Relaxed point defects in Ru2AlTa (Fm-3m)

Each is one defect in a periodic cell, named by the atoms that it adds and removes. Nearby atoms may have rearranged, and its site needn't be the most stable one. Unless it was free, the lattice is the bulk crystal's, which may come from another functional.

One Al vacancy (Al15Ru32Ta16), relaxed in r2SCAN:
63
Lattice="-6.1465 6.1465 -6.1465 6.1465 6.1465 -6.1465 6.1465 -6.1465 -6.1465" pbc="T T T"
Ru 4.61 4.61 -13.827
Al 3.068 3.068 -12.293
Ta 6.147 3.073 -12.293
Ta 3.073 6.147 -12.293
Ru 1.536 1.536 -10.757
Ru 4.612 1.536 -10.757
Ru 7.681 1.536 -10.757
Ru 1.536 4.612 -10.757
Ru 4.61 4.61 -10.759
Ru 1.536 7.681 -10.757
Ta 0 0 -9.267
Al 3.068 0 -9.225
Ta 6.147 0 -9.22
Al 9.225 0 -9.225
Al 0 3.068 -9.225
Ta 3.073 3.073 -9.22
Al 6.147 3.079 -9.214
Ta 0 6.147 -9.22
Al 3.079 6.147 -9.214
Al 0 9.225 -9.225
Ru 1.536 -1.536 -7.681
Ru 4.61 -1.534 -7.683
Ru 7.683 -1.534 -7.683
Ru -1.536 1.536 -7.681
Ru 1.536 1.536 -7.681
Ru 4.61 1.534 -7.683
Ru 7.683 1.534 -7.683
Ru -1.534 4.61 -7.683
Ru 1.534 4.61 -7.683
Ru 4.611 4.611 -7.682
Ru -1.534 7.683 -7.683
Ru 1.534 7.683 -7.683
Al 3.079 -3.079 -6.147
Ta 6.147 -3.121 -6.147
Al 0 0 -6.147
Ta 3.073 0 -6.147
Al 6.147 0 -6.147
Al -3.079 3.079 -6.147
Ta 0 3.073 -6.147
Al 3.079 3.079 -6.147
Ta 6.147 3.121 -6.147
Ta -3.121 6.147 -6.147
Al 0 6.147 -6.147
Ta 3.121 6.147 -6.147
Ru 4.611 -4.611 -4.611
Ru 1.536 -1.536 -4.612
Ru 4.61 -1.534 -4.61
Ru -1.536 1.536 -4.612
Ru 1.536 1.536 -4.612
Ru 4.61 1.534 -4.61
Ru -4.611 4.611 -4.611
Ru -1.534 4.61 -4.61
Ru 1.534 4.61 -4.61
Ru 4.611 4.611 -4.611
Ta 3.073 -3.073 -3.073
Al 3.068 0 -3.068
Ta -3.073 3.073 -3.073
Al 0 3.068 -3.068
Ta 3.073 3.073 -3.073
Ta 0 0 -3.026
Ru 1.536 -1.536 -1.536
Ru -1.536 1.536 -1.536
Ru 1.536 1.536 -1.536
